Relaxed structures from a DFT study of interstitial Li at the threading edge (a-type) dislocation in GaN (P63mc)

They can include metastable forms and reference structures, such as a clean host or a free molecule. Learned potentials proposed many of the starting structures, and made any amorphous part.

The defect in the dipole's cell (Ga340LiN340, net moment 1 μB), relaxed in r2SCAN:
681
Lattice="27.1054 0 -0.0001 1.511 27.6512 -0.0001 0 0 10.3674" pbc="T T T"
Ga 19.521 1.548 0
Ga 16.189 1.61 0
Ga 22.86 1.601 0
Ga 12.818 1.774 0
Ga 26.25 1.761 0
Ga 2.558 1.945 0
Ga 9.424 1.955 0
Ga 4.122 4.741 0.001
Ga 7.866 4.758 0.002
Ga 17.975 9.807 0
Ga 21.074 9.774 0
Ga 14.909 9.938 0.001
Ga 24.164 9.851 0.001
Ga 27.196 10.041 0
Ga 11.895 10.128 0
Ga 19.52 12.549 0
Ga 22.578 12.571 0
Ga 16.489 12.681 0
Ga 25.595 12.754 -0.001
Ga 13.498 12.891 -0.001
Ga 10.525 13.121 0
Ga 7.514 13.284 -0.001
Ga 18.029 15.4 0
Ga 24.042 15.446 0
Ga 12.072 15.859 0.002
Ga 2.903 15.97 0.001
Ga 9.044 16.012 0.003
Ga 5.971 16.053 0.001
Ga 13.667 18.605 0.002
Ga 1.302 18.685 0.002
Ga 10.607 18.748 0.004
Ga 4.392 18.797 0.003
Ga 7.506 18.816 0.003
Ga 15.404 21.317 0.011
Ga 26.667 21.367 0.01
Ga 2.719 21.503 0.003
Ga 12.272 21.461 0.003
Ga 5.908 21.566 0.002
Ga 9.099 21.55 0.003
Ga 21.036 23.703 0.018
Ga 17.493 23.911 0.007
Ga 24.583 23.934 0.007
Ga 14.112 24.101 0.003
Ga 27.981 24.128 0.003
Ga 10.793 24.243 0.001
Ga 4.212 24.26 0.001
Ga 7.506 24.298 0.001
Ga 19.339 26.485 0.001
Ga 22.727 26.489 0.001
Ga 15.93 26.669 0.003
Ga 26.152 26.676 0.003
Ga 2.454 26.858 0.002
Ga 12.543 26.853 0.002
Ga 5.839 27.007 0
Ga 9.172 27.005 0
Li 21.024 20.728 0.064
N 17.977 9.814 1.945
N 21.077 9.779 1.944
N 24.169 9.858 1.944
N 14.906 9.951 1.948
N 11.878 10.143 1.946
N 27.211 10.052 1.943
N 3.035 10.376 1.924
N 8.943 10.418 1.925
N 5.988 10.65 1.901
N 19.525 12.56 1.935
N 22.573 12.582 1.934
N 16.5 12.701 1.942
N 25.584 12.773 1.939
N 13.507 12.913 1.944
N 1.437 13.066 1.936
N 10.532 13.134 1.939
N 4.438 13.293 1.93
N 7.527 13.313 1.93
N 21.036 15.291 1.911
N 18.041 15.424 1.934
N 24.027 15.469 1.932
N 15.077 15.682 1.943
N 26.978 15.781 1.939
N 12.083 15.879 1.944
N 2.89 15.99 1.939
N 9.056 16.031 1.942
N 5.971 16.068 1.941
N 19.57 18.096 1.916
N 22.488 18.116 1.913
N 16.679 18.438 1.934
N 25.377 18.498 1.931
N 13.67 18.623 1.946
N 1.299 18.699 1.944
N 4.39 18.805 1.946
N 7.51 18.824 1.947
N 10.614 18.76 1.947
N 18.526 21.151 1.943
N 23.526 21.176 1.943
N 19.521 1.525 1.965
N 16.193 1.584 1.966
N 22.857 1.571 1.966
N 12.817 1.749 1.965
N 26.252 1.731 1.965
N 2.562 1.918 1.968
N 9.42 1.932 1.968
N 5.995 2.096 1.974
N 17.883 4.275 1.96
N 21.164 4.262 1.96
N 24.47 4.335 1.961
N 14.588 4.37 1.962
N 0.73 4.498 1.963
N 11.243 4.537 1.964
N 4.168 4.712 1.972
N 7.818 4.731 1.973
N 19.524 7.008 1.953
N 22.732 7.03 1.953
N 16.324 7.072 1.954
N 25.953 7.144 1.954
N 13.122 7.211 1.956
N 2.092 7.361 1.952
N 9.893 7.413 1.954
N 5.212 7.797 1.951
N 6.78 7.808 1.952
N 15.442 21.31 1.964
N 26.629 21.354 1.963
N 2.706 21.495 1.956
N 9.104 21.546 1.955
N 12.286 21.458 1.956
N 5.907 21.56 1.955
N 21.032 23.62 1.984
N 17.489 23.889 1.97
N 24.583 23.906 1.97
N 14.115 24.075 1.963
N 27.978 24.095 1.963
N 4.21 24.237 1.962
N 10.797 24.223 1.962
N 7.507 24.281 1.962
N 19.349 26.451 1.972
N 22.716 26.452 1.972
N 15.933 26.64 1.968
N 26.149 26.641 1.967
N 2.451 26.825 1.965
N 12.547 26.824 1.966
N 5.834 26.98 1.967
N 9.177 26.979 1.967
Ga 19.888 19.928 2.449
Ga 22.169 19.947 2.448
Ga 17.85 0.667 2.592
Ga 21.193 0.666 2.592
Ga 14.469 0.829 2.594
Ga 24.588 0.828 2.594
Ga 0.892 1.01 2.595
Ga 11.081 1.012 2.595
Ga 4.31 1.181 2.592
Ga 7.679 1.182 2.592
Ga 16.219 3.435 2.592
Ga 19.52 3.376 2.592
Ga 22.83 3.421 2.592
Ga 12.882 3.59 2.593
Ga 26.185 3.569 2.593
Ga 2.483 3.758 2.597
Ga 9.498 3.775 2.597
Ga 5.995 3.974 2.598
Ga 17.909 6.12 2.592
Ga 21.134 6.105 2.592
Ga 14.687 6.215 2.592
Ga 24.372 6.176 2.591
Ga 0.528 6.334 2.591
Ga 11.45 6.378 2.591
Ga 3.818 6.535 2.592
Ga 8.175 6.556 2.594
Ga 19.52 8.847 2.594
Ga 16.402 8.914 2.595
Ga 22.649 8.868 2.594
Ga 25.756 8.981 2.595
Ga 13.324 9.055 2.596
Ga 1.7 9.187 2.597
Ga 10.291 9.246 2.597
Ga 4.611 9.554 2.59
Ga 7.378 9.57 2.59
Ga 17.979 11.647 2.593
Ga 21.057 11.609 2.591
Ga 24.131 11.69 2.592
Ga 14.943 11.795 2.594
Ga 27.153 11.894 2.592
Ga 11.945 11.995 2.593
Ga 3.008 12.197 2.592
Ga 8.972 12.239 2.592
Ga 5.988 12.405 2.592
Ga 19.511 14.378 2.585
Ga 22.575 14.399 2.585
Ga 16.493 14.534 2.592
Ga 25.587 14.604 2.59
Ga 13.519 14.762 2.591
Ga 1.442 14.897 2.591
Ga 10.526 14.966 2.593
Ga 4.449 15.096 2.594
Ga 7.507 15.117 2.594
Ga 21.036 17.084 2.567
Ga 18.044 17.246 2.582
Ga 24.025 17.29 2.581
Ga 15.117 17.529 2.588
Ga 26.949 17.618 2.587
Ga 12.104 17.715 2.593
Ga 2.871 17.811 2.594
Ga 5.955 17.889 2.594
Ga 9.048 17.854 2.594
Ga 16.93 20.257 2.602
Ga 25.134 20.31 2.602
Ga 1.154 20.52 2.596
Ga 13.82 20.453 2.596
Ga 4.324 20.631 2.594
Ga 10.673 20.59 2.594
Ga 7.503 20.652 2.593
Ga 19.126 22.906 2.588
Ga 22.94 22.927 2.589
Ga 15.735 23.127 2.589
Ga 26.345 23.166 2.59
Ga 2.579 23.321 2.591
Ga 12.416 23.287 2.591
Ga 5.87 23.393 2.592
Ga 9.138 23.38 2.592
Ga 21.032 25.533 2.593
Ga 17.59 25.72 2.596
Ga 24.483 25.734 2.596
Ga 14.195 25.905 2.594
Ga 27.897 25.923 2.595
Ga 4.174 26.074 2.593
Ga 7.506 26.122 2.592
Ga 10.83 26.063 2.593
N 17.913 6.123 4.546
N 21.128 6.111 4.545
N 14.712 6.215 4.545
N 24.347 6.181 4.544
N 0.446 6.325 4.541
N 11.535 6.365 4.542
N 3.561 6.493 4.521
N 8.438 6.513 4.522
N 19.516 8.841 4.538
N 16.404 8.904 4.538
N 22.643 8.862 4.537
N 13.341 9.04 4.538
N 25.74 8.969 4.535
N 1.662 9.167 4.531
N 10.333 9.222 4.533
N 4.539 9.539 4.501
N 7.453 9.555 4.502
N 17.968 11.63 4.532
N 21.056 11.595 4.531
N 24.14 11.674 4.53
N 14.937 11.78 4.536
N 27.158 11.88 4.532
N 11.941 11.975 4.536
N 3.004 12.191 4.523
N 8.978 12.232 4.524
N 5.989 12.37 4.512
N 19.5 14.35 4.518
N 22.588 14.372 4.518
N 16.49 14.525 4.531
N 25.593 14.597 4.529
N 13.513 14.743 4.536
N 1.447 14.888 4.53
N 10.52 14.955 4.534
N 4.455 15.08 4.528
N 7.5 15.101 4.529
N 21.038 17.014 4.485
N 18.077 17.247 4.514
N 23.996 17.293 4.513
N 15.139 17.516 4.536
N 26.929 17.611 4.533
N 12.111 17.705 4.54
N 2.863 17.804 4.537
N 9.045 17.845 4.539
N 5.951 17.883 4.537
N 20.24 19.866 4.486
N 21.818 19.879 4.485
N 28.2 20.521 4.55
N 4.305 20.634 4.547
N 10.691 20.589 4.548
N 7.502 20.655 4.547
N 17.846 0.69 4.56
N 21.196 0.691 4.56
N 14.47 0.851 4.558
N 24.586 0.854 4.557
N 0.889 1.037 4.558
N 11.084 1.034 4.559
N 4.314 1.213 4.563
N 7.675 1.212 4.563
N 19.52 3.391 4.553
N 22.828 3.439 4.553
N 16.219 3.45 4.553
N 12.89 3.604 4.554
N 26.176 3.587 4.553
N 2.47 3.772 4.561
N 9.513 3.785 4.561
N 5.996 4.033 4.574
N 17.109 20.249 4.554
N 24.958 20.305 4.553
N 13.881 20.45 4.552
N 19.199 22.935 4.561
N 22.869 22.957 4.56
N 15.769 23.136 4.557
N 26.312 23.179 4.556
N 2.566 23.337 4.554
N 12.428 23.298 4.554
N 5.866 23.406 4.552
N 9.14 23.391 4.552
N 21.032 25.568 4.57
N 17.599 25.737 4.563
N 24.473 25.754 4.563
N 14.201 25.925 4.559
N 27.89 25.947 4.558
N 4.175 26.099 4.558
N 7.505 26.142 4.556
N 10.829 26.085 4.558
Ga 4.885 7.716 5.086
Ga 7.111 7.731 5.087
Ga 19.521 1.548 5.183
Ga 16.189 1.609 5.184
Ga 22.86 1.6 5.183
Ga 12.819 1.771 5.184
Ga 26.249 1.757 5.184
Ga 2.557 1.942 5.184
Ga 9.425 1.952 5.184
Ga 5.995 2.129 5.181
Ga 17.883 4.29 5.182
Ga 21.162 4.278 5.182
Ga 14.594 4.384 5.18
Ga 24.464 4.353 5.18
Ga 0.71 4.512 5.178
Ga 11.264 4.547 5.178
Ga 4.122 4.74 5.185
Ga 7.867 4.757 5.185
Ga 19.522 7.013 5.182
Ga 22.718 7.035 5.181
Ga 16.335 7.074 5.181
Ga 25.909 7.147 5.179
Ga 13.168 7.209 5.179
Ga 1.945 7.354 5.179
Ga 10.043 7.402 5.18
Ga 17.974 9.807 5.184
Ga 21.074 9.774 5.184
Ga 14.911 9.943 5.184
Ga 24.164 9.852 5.184
Ga 27.194 10.045 5.184
Ga 11.896 10.13 5.184
Ga 3.012 10.376 5.179
Ga 8.969 10.415 5.179
Ga 5.99 10.575 5.168
Ga 19.519 12.545 5.183
Ga 22.579 12.568 5.183
Ga 16.496 12.692 5.183
Ga 25.588 12.766 5.182
Ga 13.501 12.895 5.184
Ga 1.444 13.057 5.182
Ga 10.526 13.122 5.184
Ga 4.452 13.265 5.183
Ga 7.514 13.285 5.183
Ga 21.038 15.259 5.18
Ga 18.051 15.423 5.178
Ga 24.019 15.469 5.177
Ga 15.075 15.663 5.184
Ga 26.983 15.768 5.183
Ga 12.077 15.862 5.186
Ga 2.898 15.973 5.185
Ga 9.046 16.013 5.187
Ga 5.97 16.055 5.186
Ga 19.648 18.102 5.153
Ga 22.414 18.122 5.154
Ga 16.724 18.413 5.19
Ga 25.335 18.476 5.19
Ga 13.692 18.604 5.188
Ga 1.278 18.683 5.188
Ga 10.618 18.747 5.188
Ga 4.382 18.796 5.187
Ga 7.506 18.816 5.187
Ga 18.843 21.103 5.175
Ga 23.216 21.127 5.173
Ga 15.551 21.293 5.176
Ga 26.524 21.341 5.176
Ga 2.671 21.495 5.184
Ga 9.111 21.547 5.185
Ga 12.322 21.453 5.185
Ga 5.897 21.563 5.185
Ga 21.032 23.687 5.191
Ga 17.516 23.891 5.19
Ga 24.556 23.911 5.191
Ga 14.131 24.083 5.186
Ga 27.961 24.109 5.186
Ga 10.801 24.235 5.185
Ga 4.204 24.252 5.185
Ga 7.506 24.293 5.185
Ga 19.344 26.485 5.185
Ga 22.722 26.488 5.185
Ga 15.936 26.662 5.187
Ga 26.145 26.668 5.187
Ga 12.548 26.846 5.186
Ga 2.448 26.851 5.186
Ga 5.837 27.003 5.184
Ga 9.174 27.001 5.184
N 19.521 1.524 7.149
N 16.194 1.583 7.15
N 22.856 1.571 7.15
N 12.818 1.747 7.149
N 26.251 1.729 7.149
N 17.883 4.275 7.144
N 21.164 4.261 7.143
N 24.47 4.334 7.144
N 14.589 4.369 7.145
N 0.729 4.497 7.147
N 11.244 4.536 7.148
N 19.524 7.007 7.137
N 22.732 7.029 7.137
N 16.324 7.072 7.138
N 25.953 7.144 7.138
N 13.122 7.211 7.139
N 2.092 7.361 7.136
N 9.893 7.413 7.137
N 5.212 7.798 7.135
N 6.78 7.808 7.135
N 17.977 9.814 7.129
N 21.077 9.779 7.128
N 24.169 9.858 7.128
N 14.907 9.952 7.131
N 11.878 10.144 7.129
N 27.21 10.053 7.126
N 3.035 10.376 7.107
N 8.943 10.418 7.108
N 5.988 10.65 7.084
N 19.525 12.559 7.119
N 22.573 12.581 7.118
N 16.503 12.704 7.124
N 25.581 12.776 7.121
N 13.508 12.914 7.128
N 1.436 13.067 7.12
N 10.532 13.135 7.122
N 4.438 13.293 7.113
N 7.526 13.314 7.114
N 21.036 15.285 7.102
N 18.047 15.429 7.11
N 24.02 15.475 7.108
N 15.081 15.684 7.127
N 26.975 15.784 7.123
N 12.085 15.88 7.127
N 2.888 15.991 7.123
N 9.057 16.031 7.125
N 5.97 16.069 7.124
N 19.59 18.101 7.067
N 22.467 18.123 7.068
N 16.691 18.438 7.126
N 25.364 18.497 7.125
N 13.677 18.623 7.129
N 1.291 18.698 7.127
N 4.388 18.804 7.13
N 7.51 18.824 7.131
N 10.617 18.76 7.131
N 18.626 21.132 7.099
N 23.43 21.156 7.097
N 15.464 21.312 7.12
N 26.607 21.356 7.118
N 2.698 21.494 7.133
N 9.106 21.546 7.136
N 12.295 21.457 7.134
N 5.905 21.56 7.136
N 14.119 24.071 7.146
N 27.974 24.092 7.145
N 4.208 24.235 7.145
N 10.798 24.222 7.145
N 7.507 24.28 7.145
N 2.45 26.824 7.148
N 12.548 26.823 7.148
N 2.562 1.918 7.151
N 9.421 1.932 7.152
N 5.995 2.096 7.158
N 4.168 4.712 7.156
N 7.818 4.73 7.157
N 21.031 23.618 7.176
N 17.5 23.874 7.157
N 24.572 23.891 7.156
N 19.35 26.45 7.157
N 22.716 26.451 7.156
N 15.936 26.636 7.151
N 26.146 26.637 7.151
N 5.834 26.979 7.15
N 9.177 26.979 7.151
Ga 17.85 0.666 7.776
Ga 21.193 0.665 7.775
Ga 14.471 0.826 7.777
Ga 24.587 0.825 7.777
Ga 0.892 1.009 7.778
Ga 11.082 1.011 7.778
Ga 4.31 1.181 7.775
Ga 7.679 1.182 7.775
Ga 16.219 3.434 7.776
Ga 19.52 3.375 7.776
Ga 22.83 3.42 7.775
Ga 12.882 3.589 7.776
Ga 26.185 3.568 7.776
Ga 2.483 3.757 7.781
Ga 9.499 3.774 7.78
Ga 5.995 3.974 7.781
Ga 17.909 6.12 7.776
Ga 21.134 6.105 7.776
Ga 14.687 6.215 7.776
Ga 24.372 6.176 7.775
Ga 0.528 6.334 7.774
Ga 11.45 6.378 7.775
Ga 3.818 6.535 7.776
Ga 8.175 6.556 7.777
Ga 19.52 8.847 7.777
Ga 16.402 8.914 7.779
Ga 22.649 8.868 7.777
Ga 25.756 8.981 7.779
Ga 13.324 9.055 7.779
Ga 1.7 9.187 7.78
Ga 10.291 9.246 7.78
Ga 4.611 9.554 7.773
Ga 7.378 9.57 7.773
Ga 17.978 11.647 7.777
Ga 21.057 11.608 7.775
Ga 24.132 11.69 7.776
Ga 14.944 11.796 7.777
Ga 27.152 11.896 7.775
Ga 11.945 11.995 7.776
Ga 3.007 12.197 7.775
Ga 8.973 12.239 7.776
Ga 5.988 12.406 7.775
Ga 19.508 14.374 7.774
Ga 22.578 14.395 7.773
Ga 16.497 14.537 7.774
Ga 25.583 14.607 7.773
Ga 13.521 14.763 7.776
Ga 1.44 14.898 7.775
Ga 10.527 14.967 7.777
Ga 4.448 15.097 7.778
Ga 7.507 15.118 7.778
Ga 21.036 17.073 7.758
Ga 18.055 17.243 7.776
Ga 24.014 17.287 7.776
Ga 15.121 17.529 7.778
Ga 26.945 17.619 7.778
Ga 12.107 17.717 7.777
Ga 2.868 17.813 7.778
Ga 5.955 17.889 7.777
Ga 9.049 17.854 7.778
Ga 19.796 19.841 7.846
Ga 22.262 19.864 7.846
Ga 16.937 20.267 7.765
Ga 25.126 20.321 7.764
Ga 1.145 20.523 7.769
Ga 13.829 20.457 7.769
Ga 4.321 20.631 7.773
Ga 10.676 20.59 7.773
Ga 7.503 20.652 7.774
Ga 19.142 22.897 7.79
Ga 22.925 22.919 7.789
Ga 15.737 23.125 7.774
Ga 26.343 23.164 7.774
Ga 2.578 23.32 7.773
Ga 12.417 23.286 7.773
Ga 5.87 23.392 7.774
Ga 9.139 23.379 7.774
Ga 21.032 25.53 7.77
Ga 17.593 25.712 7.774
Ga 24.48 25.726 7.774
Ga 14.196 25.904 7.776
Ga 27.896 25.921 7.776
Ga 4.174 26.073 7.775
Ga 7.506 26.122 7.775
Ga 10.831 26.062 7.775
N 17.847 0.689 9.744
N 21.196 0.691 9.743
N 14.469 0.855 9.741
N 24.588 0.859 9.74
N 0.891 1.042 9.741
N 11.081 1.039 9.742
N 4.315 1.216 9.746
N 7.674 1.215 9.746
N 19.52 3.39 9.737
N 22.827 3.44 9.737
N 16.219 3.45 9.737
N 12.889 3.606 9.737
N 26.177 3.589 9.737
N 2.47 3.774 9.744
N 9.512 3.787 9.745
N 17.913 6.123 9.729
N 21.128 6.11 9.729
N 14.712 6.214 9.728
N 24.347 6.181 9.728
N 0.447 6.326 9.724
N 11.534 6.365 9.725
N 3.561 6.493 9.704
N 8.438 6.513 9.706
N 19.517 8.841 9.722
N 16.404 8.903 9.722
N 22.642 8.861 9.721
N 13.34 9.037 9.721
N 25.74 8.968 9.719
N 1.663 9.165 9.714
N 10.332 9.221 9.717
N 4.54 9.538 9.685
N 7.453 9.554 9.686
N 17.97 11.63 9.716
N 21.056 11.595 9.714
N 24.138 11.673 9.715
N 14.932 11.772 9.718
N 27.164 11.872 9.715
N 11.939 11.972 9.72
N 3.007 12.188 9.706
N 8.978 12.231 9.708
N 5.99 12.368 9.695
N 19.5 14.356 9.705
N 22.587 14.377 9.704
N 16.473 14.504 9.711
N 25.61 14.576 9.709
N 13.504 14.737 9.719
N 1.456 14.881 9.713
N 10.516 14.952 9.717
N 4.459 15.077 9.711
N 7.5 15.098 9.712
N 21.037 17.059 9.676
N 18.02 17.196 9.698
N 24.052 17.242 9.698
N 15.102 17.504 9.72
N 26.965 17.599 9.717
N 12.093 17.7 9.722
N 2.88 17.799 9.719
N 9.04 17.842 9.721
N 5.956 17.88 9.72
N 19.606 19.811 9.688
N 22.457 19.837 9.687
N 16.834 20.265 9.71
N 25.229 20.324 9.709
N 1.184 20.524 9.723
N 13.789 20.452 9.725
N 4.332 20.634 9.727
N 10.661 20.589 9.728
N 7.501 20.654 9.728
N 15.735 23.149 9.745
N 26.346 23.194 9.743
N 2.581 23.344 9.738
N 12.413 23.305 9.738
N 5.87 23.409 9.736
N 9.136 23.394 9.736
N 17.591 25.747 9.743
N 24.482 25.766 9.742
N 14.193 25.937 9.74
N 27.899 25.96 9.74
N 4.178 26.105 9.741
N 7.505 26.146 9.74
N 10.825 26.09 9.741
N 5.996 4.035 9.757
N 19.153 22.912 9.762
N 22.919 22.939 9.76
N 21.033 25.564 9.75
Ga 4.885 7.715 10.27
Ga 7.111 7.731 10.271
Ga 5.995 2.131 10.365
Ga 17.883 4.29 10.365
Ga 21.161 4.278 10.365
Ga 14.594 4.384 10.364
Ga 24.464 4.354 10.364
Ga 0.71 4.513 10.362
Ga 11.263 4.547 10.362
Ga 19.523 7.012 10.366
Ga 22.718 7.035 10.365
Ga 16.336 7.073 10.365
Ga 25.909 7.146 10.363
Ga 13.168 7.207 10.363
Ga 1.946 7.352 10.363
Ga 10.043 7.401 10.364
Ga 3.013 10.374 10.362
Ga 8.969 10.414 10.363
Ga 5.99 10.574 10.351
Ga 1.447 13.053 10.365
Ga 4.453 13.263 10.366
Ga 21.038 15.284 10.356
Ga 15.066 15.656 10.365
Ga 26.992 15.761 10.364
Ga 19.58 18.081 10.363
Ga 22.48 18.105 10.361
Ga 16.684 18.412 10.356
Ga 25.373 18.476 10.355
Ga 18.475 21.105 10.359
Ga 23.581 21.137 10.359
